Relaxed structures: amorphous Ge31Te28Se22S19

A learned potential made each cell by melting and quenching, and DFT then relaxed it at 0 K.

A cell of the glass, with its volume free (31 Ge, 19 S, 22 Se and 28 Te atoms), relaxed in r2SCAN+rVV10:
100
Lattice="14.5943 0 0 0 14.5943 0 0 0 14.5943" pbc="T T T"
Se 6.775 4.604 0.116
S 9.59 10.523 0.239
Te 2.682 1.9 0.757
Ge 11.949 2.066 0.915
S 6.617 8.401 0.942
Se 10.154 6.933 1.014
Ge 14.443 14.25 1.205
S 3.199 9.347 1.374
Se 0.569 5.157 1.516
Te 5.849 12.338 1.785
S 14.169 8.694 1.855
Te 9.763 2.711 2.109
S 4.105 5.725 2.074
Ge 5.293 9.779 2.14
Ge 8.369 7.915 2.28
S 13.475 1.442 2.398
Ge 2.451 3.981 2.363
Ge 6.215 4.751 2.415
Te 12.707 12.159 2.426
Te 2.211 14.493 2.555
Ge 0.02 6.863 3.08
Se 5.963 2.592 3.28
Te 8.056 13.201 3.314
Ge 2.658 9.184 3.539
Ge 14.031 10.194 3.524
Te 9.625 9.655 3.686
Te 7.681 6.133 3.993
S 1.448 11.01 4.068
Te 12.432 6.32 4.407
S 1.735 7.333 4.43
Se 4.864 9.109 4.404
Ge 10.817 2.276 4.468
Ge 12.839 13.456 4.825
Te 2.34 3.505 4.914
Te 12.971 3.654 5.11
Te 4.485 12.939 5.217
Ge 4.897 3.115 5.366
S 9.001 3.14 5.612
Te 12.864 9.135 5.636
Ge 7.022 12.315 5.552
Te 10.552 14.49 5.61
Te 7.886 9.768 5.792
Te 0.606 14.498 5.775
Se 5.754 1.33 6.722
Se 5.691 4.974 6.67
Te 12.231 11.733 6.799
Ge 9.728 3.721 7.581
Te 5.125 9.247 7.635
S 10.359 5.87 7.653
Ge 4.002 12.725 7.775
Te 7.846 13.312 7.802
Te 2.425 10.596 7.857
Te 0.177 12.788 7.865
Ge 6.188 3.176 8.158
Se 2.718 0.087 8.43
Se 11.978 2.851 8.402
Se 1.409 3.108 8.483
Te 13.94 6.658 8.534
Ge 11.908 5.235 9.139
Se 8.244 3.272 9.318
Te 10.549 9.151 9.325
Te 6.48 7.649 9.415
Ge 5.885 12.313 9.386
Ge 1.043 5.126 9.696
S 2.883 6.391 9.99
Ge 4.201 0.956 10.108
Se 4.873 3.243 10.105
Se 14.147 10.184 10.267
Ge 11.81 1.771 10.628
S 10.067 0.391 10.669
Ge 1.018 2.21 10.673
Ge 8.303 9.014 10.665
S 5.85 14.259 10.718
Te 13.909 0.29 10.778
S 11.06 5.445 11.203
Te 3.503 10.46 11.197
Ge 12.025 9.933 11.308
Se 7.612 11.155 11.466
S 0.259 4.157 11.568
S 2.749 1.37 11.841
Se 11.494 12.139 11.991
Ge 1.066 9.778 12.113
Ge 2.772 6.605 12.22
Ge 11.317 3.517 12.324
Se 8.474 7.555 12.524
Ge 9.805 0.69 12.892
Se 0.71 7.512 12.891
S 12.172 8.527 13.043
Ge 9.351 11.777 12.987
S 9.294 2.858 13.133
Se 4.668 7.728 13.107
Te 1.63 13.214 13.071
S 3.116 4.623 13.268
Te 4.11 12.051 13.394
Se 8.232 13.772 13.765
Ge 10.109 8.549 13.905
Se 0.393 11.134 13.943
Se 11.863 0.206 14.009
Se 12.727 3.921 14.168
Ge 4.71 5.716 14.371

A cell of the glass, with its volume free (31 Ge, 19 S, 22 Se and 28 Te atoms), relaxed in r2SCAN+rVV10:
100
Lattice="14.5194 0 0 0 14.5194 0 0 0 14.5194" pbc="T T T"
S 11.338 8.3 0.18
Se 8.017 9.942 0.279
Te 4.61 8.572 0.389
Se 12.406 1.227 0.503
S 11.18 12.522 0.474
Te 1.105 5.902 0.742
Ge 10.068 0.024 0.849
S 5.872 1.173 0.874
Ge 4.177 2.613 1.015
Se 2.254 1.158 1.122
Te 7.749 5.996 1.2
Ge 12.423 3.504 1.403
Te 2.439 9.526 1.637
Te 4.583 12.421 2.376
Se 10.462 3.851 2.682
S 4.345 4.08 2.654
Te 7.857 9.95 2.803
Te 12.097 0.138 2.939
Ge 14.425 6.082 2.989
Se 14.179 10.339 2.989
Ge 2.945 14.333 2.974
Te 14.418 3.477 3.104
S 12.344 7.02 3.112
Ge 7.367 7.394 3.327
S 7.374 2.736 3.395
S 0.818 13.897 3.724
Se 8.425 13.64 3.981
S 5.307 6.993 4.118
Ge 10.888 2.121 4.209
Ge 12.545 9.006 4.161
Te 10.586 10.798 4.225
Ge 5.382 3.097 4.529
S 3.762 1.149 4.6
S 9.096 6.805 4.641
Ge 8.537 1.42 4.734
Se 1.33 6.991 4.655
Ge 0.047 11.984 4.657
Te 4.912 12.156 5.546
Te 12.288 12.606 5.756
Se 12.471 2.337 6.024
S 6.984 9.392 6.032
Ge 7.197 13.275 6.012
Ge 5.576 7.67 6.234
S 12.79 8.551 6.343
Se 1.441 10.956 6.269
Ge 3.045 14.05 6.285
Ge 14.216 6.843 6.353
Te 1.148 3.104 6.487
Se 9.807 4.366 6.549
Ge 13.423 4.469 6.786
Ge 8.654 6.44 6.81
Te 7.289 1.17 6.996
Te 3.541 4.421 7.016
Se 3.563 8.451 7.139
S 6.531 6.033 7.428
Te 8.906 12.027 7.705
Te 0.098 14.474 8.018
Ge 7.921 9.584 8.067
S 9.539 7.988 8.191
Ge 2.747 6.516 8.334
Ge 0.667 11.958 8.305
Se 4.18 0.338 8.374
S 0.554 6.982 8.446
Se 10.976 1.09 8.571
Ge 10.664 3.468 8.593
S 12.63 4.518 8.92
Se 13.214 10.884 9.105
Te 5.031 11.823 9.402
Ge 2.123 0.555 9.573
Ge 2.464 11.618 9.995
Te 6.298 9.402 10.078
Se 9.015 4.016 10.165
S 5.184 4.888 10.555
Te 8.088 13.158 10.573
Ge 10.068 0.334 10.663
Te 1.743 2.874 10.693
Te 3.521 6.6 10.851
Ge 14.065 10.039 11.137
Se 1.908 9.646 11.225
Se 5.558 1.315 11.418
S 13.061 8.027 11.416
Se 2.017 13.517 11.372
S 11.997 14.024 11.513
Ge 4.152 3.208 11.648
Se 10.242 10.699 11.713
Ge 9.804 2.504 11.819
Te 9.123 7.143 12.006
Te 12.366 2.879 12.237
Ge 11.19 8.656 12.468
Ge 11.644 12.255 12.842
Se 13.833 11.38 13.088
Te 5.12 10.782 13.187
Ge 6.845 1.357 13.415
Te 7.971 13.557 13.406
Se 8.505 3.06 13.72
Se 4.084 4.218 13.799
Te 12.007 5.054 13.845
Te 3.589 12.774 14.193
Ge 9.106 7.841 14.494
Te 0.513 8.438 14.477

A cell of the glass, with its volume free (31 Ge, 19 S, 22 Se and 28 Te atoms), relaxed in r2SCAN+rVV10:
100
Lattice="14.4883 0 0 0 14.4883 0 0 0 14.4883" pbc="T T T"
Se 1.813 10.859 0.026
Ge 14.213 5.171 0.1
Se 10.265 13.476 0.294
Ge 4.058 4.26 0.436
Ge 4.875 7.868 0.454
Ge 11.873 1.503 0.673
Te 0.327 7.632 0.689
Se 10.609 7.597 0.785
Se 12.815 10.532 1.034
Se 13.991 13.953 1.183
Ge 5.546 11.213 1.383
Ge 8.361 7.184 1.541
S 3.932 6.192 1.597
S 4.467 2.515 1.732
Ge 12.033 12.649 1.696
Te 12.477 4.28 1.838
Se 4.324 13.197 1.845
Te 7.621 4.744 1.94
Ge 2.183 1.935 2.076
S 4.422 9.39 2.061
Ge 9.08 13.413 2.411
Te 8.531 1.443 2.581
Te 7.863 11.091 2.554
Te 13.588 7.541 3.111
Se 1.919 3.999 3.48
S 8.259 8.02 3.587
S 1.183 11.682 3.647
Ge 14.119 3.77 3.837
Se 10.985 12.756 3.797
Ge 3.213 12.638 3.872
Te 13.468 1.318 4.274
Ge 7.172 6.003 4.353
Te 1.765 7.762 4.364
Se 3.062 0.431 4.566
Te 5.909 3.076 5.02
Ge 7.996 1.502 5.158
Te 4.442 6.846 5.301
Te 4.694 11.05 5.308
Te 6.746 13.739 5.717
Ge 0.998 0.662 5.755
Te 13.102 5.137 5.806
Ge 0.746 11.492 5.835
S 13.321 10.316 5.956
Ge 0.506 6.842 6.426
Se 9.417 10.42 6.431
Te 9.292 5.243 6.51
Te 9.928 2.572 6.647
S 14.392 13.405 6.648
Te 5.865 8.499 6.946
Ge 8.565 12.521 7.111
Se 2.023 2.189 7.274
Te 2.737 10.687 7.303
Se 10.412 14.031 7.438
Ge 13.714 8.693 7.458
Te 5.563 3.379 7.716
S 11.66 7.902 7.961
Se 1.729 5.819 8.188
Se 12.961 1.594 8.282
Te 7.305 5.438 8.452
Ge 10.419 9.694 8.521
Ge 13.126 4.025 9.024
Ge 0.634 1.631 9.125
S 7.892 12.441 9.275
Te 4.922 8.042 9.527
Te 0.55 9.629 9.507
Se 11.813 11.406 9.466
Ge 9.289 14.163 9.545
S 4.71 0.017 9.602
Ge 2.313 7.633 9.594
Te 8.075 2.067 9.863
Te 8.348 8.951 9.943
S 0.983 14.045 9.915
Se 10.94 3.696 10.34
Se 0.539 3.381 10.65
Ge 2.978 13.766 10.793
S 3.155 11.532 10.954
Ge 5.84 1.262 11.1
Te 4.347 3.395 11.247
Te 9.336 6.831 11.297
Se 10.569 14.168 11.509
Ge 11.961 10.7 11.758
Te 2.295 6.536 12.008
S 12.637 8.633 12.181
S 13.476 12.314 12.191
Ge 8.947 1.289 12.288
Ge 11.897 3.337 12.415
S 12.859 5.328 12.775
Se 3.891 8.454 12.81
S 9.998 10.588 12.82
Ge 10.532 8.393 13.027
S 3.141 14.223 13.004
Se 6.878 0.374 13.09
Te 5.928 4.61 13.12
Ge 3.379 11.983 13.128
S 13.086 1.625 13.158
Se 5.61 11.233 13.495
Se 9.873 2.954 13.806
Te 1.692 3.435 14.003
Ge 14.231 11.964 14.264
S 7.052 8.045 14.39

A cell of the glass, with its volume free (31 Ge, 19 S, 22 Se and 28 Te atoms), relaxed in r2SCAN+rVV10:
100
Lattice="14.8388 0 0 0 14.8388 0 0 0 14.8388" pbc="T T T"
S 3.367 11.467 0.02
S 11.914 2.13 0.124
Ge 5.668 4.014 0.301
S 14.76 9.516 0.312
Ge 8.523 6.197 0.442
Ge 3.517 1.202 0.614
Ge 2.143 9.65 0.602
Te 6.482 12.352 0.651
S 2.164 2.99 0.817
Te 8.648 13.992 0.804
Se 5.773 1.741 0.997
Se 12.338 12.576 1.566
S 4.799 5.201 2.026
Ge 6.15 6.958 1.953
S 14.773 0.4 2.108
Ge 12.98 1.734 2.069
Te 9.152 9.813 2.062
Ge 10.078 12.261 2.095
Se 3.131 14.175 2.055
Ge 1.005 2.33 2.607
S 8.214 6.375 2.652
S 14.022 3.614 2.767
Se 2.083 10.095 2.954
S 5.544 8.759 3.089
Se 11.171 1.008 3.399
Te 11.179 9.125 3.813
Ge 3.521 8.596 4.075
Ge 3.455 0.06 4.318
Te 14.666 6.884 4.334
S 9.571 12.749 4.272
Te 2.622 2.483 4.652
Te 2.449 6.311 4.816
Se 13.129 12.52 4.935
Te 5.989 14.807 4.944
Ge 11.073 11.367 5.131
Te 2.029 12.893 5.231
Ge 12.304 14.755 5.196
Se 14.367 1.004 5.591
Te 6.038 6.371 5.756
S 3.903 9.791 5.947
Te 14.082 8.67 6.333
Se 7.337 10.43 6.313
Ge 5.702 8.732 6.753
Te 9.811 7.153 7.036
S 6.651 3.108 7.129
Te 10.678 0.304 7.182
Se 10.948 11.083 7.503
Ge 9.133 9.59 7.614
Te 5.699 14.298 7.598
Ge 1.78 13.029 7.779
Ge 14.268 0.844 7.965
Ge 6.536 5.166 8.027
Te 13.074 7.214 8.434
Te 13.939 3.365 8.506
S 0.197 11.541 8.46
Se 9.891 3.645 8.637
Ge 5.589 1.859 8.668
S 1.469 0.181 8.773
Te 12.533 13.948 8.785
Se 3.615 11.914 8.858
Te 3.197 2.886 8.985
Ge 8.809 5.752 9.032
Se 5.576 8.433 9.068
Se 2.244 8.27 9.288
Ge 6.362 10.755 9.639
Te 4.473 5.201 9.748
Ge 1.835 10.569 9.666
S 8.548 9.633 9.842
Ge 11.841 3.355 10.008
Ge 0.24 7.325 10.143
Te 12.184 11.086 10.731
Te 6.708 1.889 11
S 1.167 5.484 11.119
Ge 9.76 11.107 11.176
Se 12.238 5.364 11.358
Te 9.028 6.727 11.395
Te 8.179 13.199 11.462
Te 10.997 1.444 11.559
Ge 6.259 4.504 11.862
Se 14.066 8.533 11.915
Se 1.549 10.961 11.99
Te 4.847 14.094 11.965
Se 5.556 10.099 12.107
S 14.768 2.533 12.442
Ge 14.345 4.712 12.409
Ge 3.697 11.742 12.621
Ge 10.157 4.71 12.854
Te 2.806 0.71 13.003
Ge 13.027 1.295 13.192
Ge 7.306 11.446 13.199
S 4.444 4.345 13.344
Se 9.223 10.043 13.27
Te 14.24 13.834 13.267
Te 12.111 12.199 13.735
Ge 0.423 7.772 13.833
Se 2.792 7.731 14.216
Se 10.681 6.524 14.547
Se 14.361 5.682 14.564
Se 6.725 7.609 14.576
S 7.895 4.093 14.684

A cell of the glass, with its volume free (31 Ge, 19 S, 22 Se and 28 Te atoms), relaxed in r2SCAN+rVV10:
100
Lattice="14.6611 0 0 0 14.6611 0 0 0 14.6611" pbc="T T T"
S 11.369 4.5 0.015
Se 14.285 7.059 0.182
Ge 0.558 4.922 0.397
Ge 11.9 12.373 0.541
Te 9.349 12.571 0.481
Te 3.693 1.798 0.973
Te 12.785 0.048 1.261
S 2.368 5.307 1.669
Te 2.53 10.794 1.677
Se 12.501 10.451 1.837
Te 14.111 3.203 2.098
Ge 2.15 3.197 2.465
Te 0.248 13.76 2.687
Se 8.015 1.066 2.824
Te 3.819 14.421 2.813
Se 7.027 12.302 3.044
S 8.279 6.145 3.093
Te 12.11 6.766 3.246
Te 1.624 8.847 3.372
S 5.682 9.102 3.444
Se 4.659 5.797 3.661
S 10.452 3.378 3.751
Ge 6.27 14.45 3.812
S 9.474 9.471 3.897
Ge 11.376 10.743 3.91
Ge 13.579 4.853 4.178
Ge 10.076 5.535 4.255
Ge 3.953 7.988 4.289
S 11.039 12.88 4.37
Ge 5.743 11.051 4.54
Se 2.401 2.318 4.664
Ge 6.791 5.638 4.67
Ge 8.715 2.269 4.754
S 0.794 5.83 4.868
Se 3.598 11.938 5.07
Te 14.576 14.306 5.347
Se 6.761 3.441 5.528
Se 13.007 10.208 5.538
Ge 12.708 12.582 5.883
S 6.195 0.035 5.993
Te 12.604 3.224 6.001
Ge 1.594 4.082 6.024
Ge 8.619 9.538 5.977
Ge 8.423 13.787 6.194
S 9.633 1.207 6.407
S 4.191 8.298 6.543
S 6.831 10.817 6.464
Te 7.521 7.133 6.806
Te 9.915 5.705 6.859
S 3.536 4.623 6.978
Ge 3.265 12.528 7.434
Te 2.942 0.449 7.51
Se 14.655 3.408 7.618
Ge 3.191 6.673 7.721
Se 10.106 9.973 7.693
Te 0.914 11.449 7.784
S 1.026 7.066 8.018
Te 12.045 12.736 8.38
Se 8.4 13.182 8.595
Se 12.974 0.37 8.946
Te 4.819 11.916 9.43
Te 8.074 9.668 9.525
Se 4.595 6.776 9.648
Te 1.766 0.082 9.991
S 5.677 1.157 10.002
Ge 1.071 7.877 10.088
Se 9.329 1.658 10.15
Ge 7.548 14.63 10.168
Ge 0.912 10.86 10.324
Te 7.272 4.61 10.431
Se 13.801 9.143 10.42
Se 2.808 3.231 10.45
Te 9.953 7.835 10.496
S 2.659 9.377 10.462
Ge 4.253 14.176 10.643
Ge 11.3 0.099 10.988
Ge 0.44 3.913 11.2
Ge 3.404 5.341 11.187
Te 12.355 5.8 11.375
S 1.327 6.268 11.66
Te 6.154 8.82 11.833
Ge 8.787 3.17 11.984
Se 7.462 13.239 12.092
Ge 6.537 6.199 12.347
Se 12.505 1.797 12.387
Ge 11.153 3.709 12.535
Ge 0.731 11.746 12.716
Te 12.758 11.822 12.77
Ge 9.311 7.971 13.025
Te 4.43 13.625 13.176
Ge 9.366 14.429 13.177
Se 4.486 5.492 13.299
Te 1.647 14.066 13.444
S 1.174 3.551 13.453
Se 7.823 9.745 13.543
Te 2.277 9.843 13.749
Ge 12.215 6.411 13.883
Se 8.243 6.025 13.953
Te 8.035 2.009 14.125
S 11.075 8.262 14.357

A cell of the glass, with its volume free (31 Ge, 19 S, 22 Se and 28 Te atoms), relaxed in r2SCAN+rVV10:
100
Lattice="14.626 0 0 0 14.626 0 0 0 14.626" pbc="T T T"
Ge 10.349 0.597 0.071
Te 1.601 2.327 0.139
Te 5.507 8.564 0.658
S 2.012 10.734 0.677
Ge 13.241 8.023 0.813
Se 11.851 6.093 0.894
Te 11.938 10.244 0.896
Se 11.167 2.641 1.279
Te 4.36 0.975 1.629
Te 2.736 5.539 1.678
S 10.691 13.544 1.896
Ge 1.904 13.73 1.981
S 7.83 1.222 2.295
Se 7.377 12.281 2.447
S 8.126 4.75 2.557
Ge 12.838 14.623 2.638
Ge 9.344 2.855 2.689
Te 4.131 7.593 2.914
Te 14.11 12.15 2.869
Se 14.223 8.168 2.967
Ge 8.864 14.039 3.076
Ge 0.72 6.117 3.216
S 14.117 4.229 3.366
Te 3.379 11.937 3.511
S 0.992 0.59 3.61
S 7.291 8.978 3.904
Ge 5.138 13.904 3.987
Te 4.164 3.537 4.201
Ge 7.958 11.033 4.396
Ge 8.939 5.175 4.603
Se 10.356 11.027 4.712
S 10.147 7.06 4.759
Ge 2.329 1.755 4.914
Se 10.096 3.157 4.941
Ge 1.097 12.176 5.18
S 9.018 14.456 5.267
Se 1.455 6.228 5.485
S 1.003 9.779 5.545
Ge 14.615 4.364 5.565
Ge 8.235 7.867 5.622
Te 6.278 2.508 5.741
Se 7.13 5.807 6.014
Se 3.439 14.566 6.041
Se 6.583 11.931 6.091
Ge 10.44 12.93 6.12
Se 12.506 14.118 6.243
S 0.924 2.562 6.494
Te 4.503 8.152 6.657
Te 12.581 4.682 7.142
Te 12.549 7.372 7.172
Ge 2.386 9.583 7.221
Ge 4.859 1.281 7.472
S 8.361 9.004 7.525
Ge 6.307 9.952 7.458
S 3.276 11.612 7.702
S 9.791 12.224 8.138
S 9.757 1.324 8.293
Se 13.496 11.064 8.384
Ge 13.424 13.413 8.355
Se 0.905 14.488 8.585
Se 6.295 14.488 8.688
Te 2.885 5.509 9.174
Se 3.575 2.121 9.31
Ge 2.027 12.555 9.362
Ge 10.187 14.033 9.379
Ge 13.535 7.477 9.58
Te 1.522 8.366 9.656
Te 5.804 11.023 9.747
Se 7.112 3.405 10.191
S 9.466 6.292 10.178
Ge 0.454 10.839 10.164
Ge 8.883 1.837 10.296
Se 12.339 14.162 10.317
Ge 4.743 0.373 10.44
Te 5.228 6.927 10.546
Te 13.232 5.214 10.834
Se 12.042 8.859 10.866
Te 8.146 10.366 10.925
S 3.501 13.139 10.958
Se 8.684 14.247 11.195
Ge 8.752 4.605 11.437
Ge 11.223 6.731 11.522
S 10.318 2.968 11.587
Te 2.406 4.386 11.677
S 3.11 9.872 12.239
Se 14.288 11.49 12.321
Se 5.773 0.998 12.502
Te 7.017 8.393 12.483
Te 1.999 0.233 12.911
Te 4.103 6.191 13.012
Ge 1.167 9.953 13.365
Te 13.745 2.487 13.524
Te 0.301 7.526 13.536
Ge 10.336 6.783 13.849
Te 8.273 5.192 13.91
Se 5.471 12.246 13.955
Ge 4.331 14.363 13.97
Te 9.664 9.292 14.109
Ge 3.976 10.435 14.248
Te 13.045 14.543 14.391
